Relaxed structures: Fm-3m NaI(100) on P63mc GaN(10-10)

5 cells of NaI(100) on 6 of GaN(10-10), with [001] along [1-210]; the film is strained by −0.2% and −2.5% in the plane and +0.9% along its normal. The learned potential PET-MAD placed the film on the substrate, for up to three pairs of terminations. DFT then relaxed up to 6 Å on each side of the interface, with the rest of the substrate held and the rest of the film rigid, and the same atoms of each slab alone.

The interface (84 Ga, 30 I, 84 N and 30 Na atoms), relaxed in r2SCAN+rVV10:
228
Lattice="-6.3647 0 0 -3.1824 -15.5482 0 0 0 50.4" pbc="T T F"
N -6.364 -12.324 6.993
N -3.182 -12.324 6.993
N -6.364 -7.141 6.993
N -3.182 -7.141 6.993
N -6.364 -1.958 6.993
N -3.182 -1.958 6.993
Ga -6.366 -10.533 7.257
Ga -3.184 -10.533 7.257
Ga -6.366 -5.351 7.257
Ga -3.184 -5.351 7.257
Ga -6.366 -0.168 7.257
Ga -3.184 -0.168 7.257
Ga -7.954 -12.943 7.797
Ga -4.772 -12.943 7.797
Ga -4.772 -7.76 7.797
Ga -1.59 -7.76 7.797
Ga -4.772 -2.578 7.797
Ga -1.59 -2.578 7.797
N -7.957 -14.89 7.871
N -4.774 -14.89 7.871
N -7.957 -9.707 7.871
N -4.774 -9.707 7.871
N -4.774 -4.525 7.871
N -1.592 -4.525 7.871
N -7.955 -12.325 9.718
N -4.773 -12.325 9.718
N -4.773 -7.143 9.718
N -1.59 -7.143 9.718
N -4.773 -1.96 9.718
N -1.59 -1.96 9.718
Ga -7.957 -10.385 9.772
Ga -4.774 -10.385 9.772
Ga -4.774 -5.203 9.772
Ga -1.592 -5.203 9.772
Ga -4.774 -0.02 9.772
Ga -1.592 -0.02 9.772
N -6.367 -14.902 10.635
N -3.184 -14.902 10.635
Ga -6.364 -12.943 10.625
Ga -3.181 -12.943 10.625
N -6.367 -9.719 10.635
N -3.184 -9.719 10.635
Ga -6.364 -7.76 10.625
Ga -3.181 -7.76 10.625
N -6.367 -4.537 10.635
N -3.184 -4.537 10.635
Ga -6.364 -2.577 10.625
Ga -3.181 -2.577 10.625
N -6.365 -12.318 12.474
N -3.182 -12.318 12.474
Ga -6.365 -10.366 12.474
Ga -3.182 -10.366 12.474
N -6.365 -7.135 12.474
N -3.182 -7.135 12.474
Ga -6.365 -5.183 12.474
Ga -3.182 -5.183 12.474
N -6.365 -1.953 12.474
N -3.182 -1.953 12.474
Ga -3.182 0 12.474
Ga 0 0 12.474
N -7.956 -14.909 13.393
N -4.774 -14.909 13.393
Ga -7.956 -12.957 13.393
Ga -4.774 -12.957 13.393
N -7.956 -9.727 13.393
N -4.774 -9.727 13.393
Ga -4.774 -7.774 13.393
Ga -1.591 -7.774 13.393
N -4.774 -4.544 13.393
N -1.591 -4.544 13.393
Ga -4.774 -2.592 13.393
Ga -1.591 -2.592 13.393
N -7.956 -12.318 15.23
N -4.774 -12.318 15.23
Ga -7.956 -10.366 15.23
Ga -4.774 -10.366 15.23
N -4.774 -7.135 15.23
N -1.591 -7.135 15.23
Ga -4.774 -5.183 15.23
Ga -1.591 -5.183 15.23
N -4.774 -1.953 15.23
N -1.591 -1.953 15.23
Ga -4.774 0 15.23
Ga -1.591 0 15.23
N -6.365 -14.909 16.149
N -3.182 -14.909 16.149
Ga -6.365 -12.957 16.149
Ga -3.182 -12.957 16.149
N -6.365 -9.727 16.149
N -3.182 -9.727 16.149
Ga -6.365 -7.774 16.149
Ga -3.182 -7.774 16.149
N -6.365 -4.544 16.149
N -3.182 -4.544 16.149
Ga -6.365 -2.592 16.149
Ga -3.182 -2.592 16.149
N -6.365 -12.318 17.986
N -3.182 -12.318 17.986
Ga -6.365 -10.366 17.986
Ga -3.182 -10.366 17.986
N -6.365 -7.135 17.986
N -3.182 -7.135 17.986
Ga -6.365 -5.183 17.986
Ga -3.182 -5.183 17.986
N -6.365 -1.953 17.986
N -3.182 -1.953 17.986
Ga -3.182 0 17.986
Ga 0 0 17.986
N -7.956 -14.909 18.905
N -4.774 -14.909 18.905
Ga -7.956 -12.957 18.905
Ga -4.774 -12.957 18.905
N -7.956 -9.727 18.905
N -4.774 -9.727 18.905
Ga -4.774 -7.774 18.905
Ga -1.591 -7.774 18.905
N -4.774 -4.544 18.905
N -1.591 -4.544 18.905
Ga -4.774 -2.592 18.905
Ga -1.591 -2.592 18.905
Ga -7.955 -15.538 20.739
N -7.955 -12.3 20.736
N -4.772 -12.316 20.749
N -4.773 -7.128 20.735
Ga -4.773 -5.173 20.739
N -4.773 -1.944 20.731
Ga -4.772 -15.534 20.764
Ga -4.773 -10.361 20.751
Ga -7.955 -10.346 20.75
N -1.591 -7.129 20.758
Ga -1.59 -5.166 20.757
N -1.589 -1.948 20.754
N -6.38 -14.91 21.646
N -3.165 -14.911 21.648
Ga -6.378 -12.973 21.618
Ga -3.167 -12.974 21.619
Ga -6.348 -7.786 21.624
Ga -3.198 -7.787 21.623
N -6.35 -4.548 21.645
N -3.195 -4.547 21.643
Ga -6.346 -2.606 21.621
Ga -3.198 -2.606 21.619
N -6.362 -9.725 21.655
N -3.184 -9.726 21.654
N -6.377 -12.289 23.498
N -3.166 -12.289 23.502
N -6.318 -7.115 23.52
N -3.226 -7.115 23.516
Ga -3.205 -5.158 23.549
N -6.324 -1.922 23.505
N -3.219 -1.923 23.5
Ga -9.511 -15.519 23.565
Ga -6.398 -15.52 23.561
Ga -6.368 -10.342 23.556
Ga -3.176 -10.341 23.555
Ga -6.339 -5.158 23.554
Ga -1.59 -2.71 24.047
Ga -4.772 -13.123 24.079
Ga -7.955 -7.864 24.072
N -4.774 -14.915 24.266
Ga -7.953 -13.033 24.285
Ga -4.771 -7.957 24.309
N -1.591 -4.5 24.258
Ga -4.77 -2.718 24.304
N -4.773 -9.811 24.416
N -7.955 -9.654 24.368
N -4.771 -4.567 24.433
N -7.953 -14.875 24.456
Na -4.746 -11.025 26.711
Na -4.733 -5.083 26.787
Na -7.909 -14.761 26.944
I -7.926 -11.766 26.98
I -4.729 -2.134 27.106
Na -7.918 -8.609 27.269
I -4.733 -8.015 27.259
I -1.544 -5.364 27.503
I -4.729 -14.511 27.577
Na -1.544 -2.131 27.605
I -4.724 -11.373 30.392
I -7.904 -14.647 30.545
Na -7.906 -11.588 30.527
I -7.907 -8.482 30.469
Na -4.72 -14.514 30.598
Na -4.724 -8.299 30.6
Na -1.538 -5.326 30.558
I -4.722 -5.228 30.561
Na -4.721 -2.166 30.634
I -1.539 -2.161 30.628
Na -7.903 -14.597 33.773
I -4.721 -14.597 33.773
I -7.903 -11.488 33.773
Na -4.721 -11.488 33.773
Na -7.903 -8.378 33.773
I -4.721 -8.378 33.773
Na -4.721 -5.268 33.773
I -1.539 -5.268 33.773
I -4.721 -2.159 33.773
Na -1.539 -2.159 33.773
I -7.903 -14.597 36.99
Na -4.721 -14.597 36.99
Na -7.903 -11.488 36.99
I -4.721 -11.488 36.99
I -7.903 -8.378 36.99
Na -4.721 -8.378 36.99
I -4.721 -5.268 36.99
Na -1.539 -5.268 36.99
Na -4.721 -2.159 36.99
I -1.539 -2.159 36.99
Na -7.89 -14.592 40.233
I -4.715 -14.595 40.163
I -7.898 -11.485 40.163
Na -4.707 -11.482 40.233
Na -7.89 -8.372 40.233
I -4.715 -8.375 40.163
Na -4.707 -5.263 40.233
I -1.533 -5.266 40.163
I -4.715 -2.156 40.163
Na -1.525 -2.153 40.233
Na -4.711 -14.591 43.275
Na -7.893 -11.482 43.275
Na -4.711 -8.372 43.275
Na -1.529 -5.263 43.275
Na -4.711 -2.153 43.275
I -7.894 -14.593 43.465
I -4.711 -11.483 43.465
I -7.894 -8.373 43.465
I -4.711 -5.264 43.465
I -1.529 -2.154 43.465

The strained slab of Fm-3m NaI(100) alone (30 I and 30 Na atoms), relaxed in r2SCAN+rVV10:
60
Lattice="-6.3647 0 0 -3.1824 -15.5482 0 0 0 30.24" pbc="T T F"
I -4.707 -14.59 7.038
I -7.889 -11.48 7.038
I -4.707 -8.371 7.038
I -1.524 -5.261 7.038
I -4.707 -2.151 7.038
Na -7.89 -14.59 7.227
Na -4.707 -11.48 7.227
Na -7.89 -8.371 7.227
Na -4.707 -5.261 7.227
Na -1.525 -2.151 7.227
I -7.892 -14.591 10.339
Na -4.71 -14.591 10.27
Na -7.892 -11.482 10.27
I -4.71 -11.482 10.339
I -7.892 -8.372 10.339
Na -4.71 -8.372 10.27
I -4.71 -5.262 10.339
Na -1.528 -5.263 10.27
Na -4.71 -2.153 10.27
I -1.528 -2.153 10.339
Na -7.897 -14.593 13.511
I -4.715 -14.593 13.511
I -7.897 -11.484 13.511
Na -4.715 -11.484 13.511
Na -7.897 -8.374 13.511
I -4.715 -8.374 13.511
Na -4.715 -5.264 13.511
I -1.532 -5.264 13.511
I -4.715 -2.155 13.511
Na -1.532 -2.155 13.511
I -7.897 -14.593 16.729
Na -4.715 -14.593 16.729
Na -7.897 -11.484 16.729
I -4.715 -11.484 16.729
I -7.897 -8.374 16.729
Na -4.715 -8.374 16.729
I -4.715 -5.264 16.729
Na -1.532 -5.264 16.729
Na -4.715 -2.155 16.729
I -1.532 -2.155 16.729
I -4.709 -14.591 19.901
I -7.891 -11.481 19.901
I -4.709 -8.371 19.901
I -1.527 -5.262 19.901
I -4.709 -2.152 19.901
Na -7.884 -14.588 19.971
Na -4.701 -11.478 19.971
Na -7.884 -8.368 19.971
Na -4.701 -5.259 19.971
Na -1.519 -2.149 19.971
Na -4.705 -14.587 23.013
Na -7.887 -11.478 23.013
Na -4.705 -8.368 23.013
Na -1.523 -5.258 23.013
Na -4.705 -2.149 23.013
I -7.887 -14.589 23.203
I -4.705 -11.479 23.203
I -7.887 -8.369 23.203
I -4.705 -5.26 23.203
I -1.523 -2.15 23.203
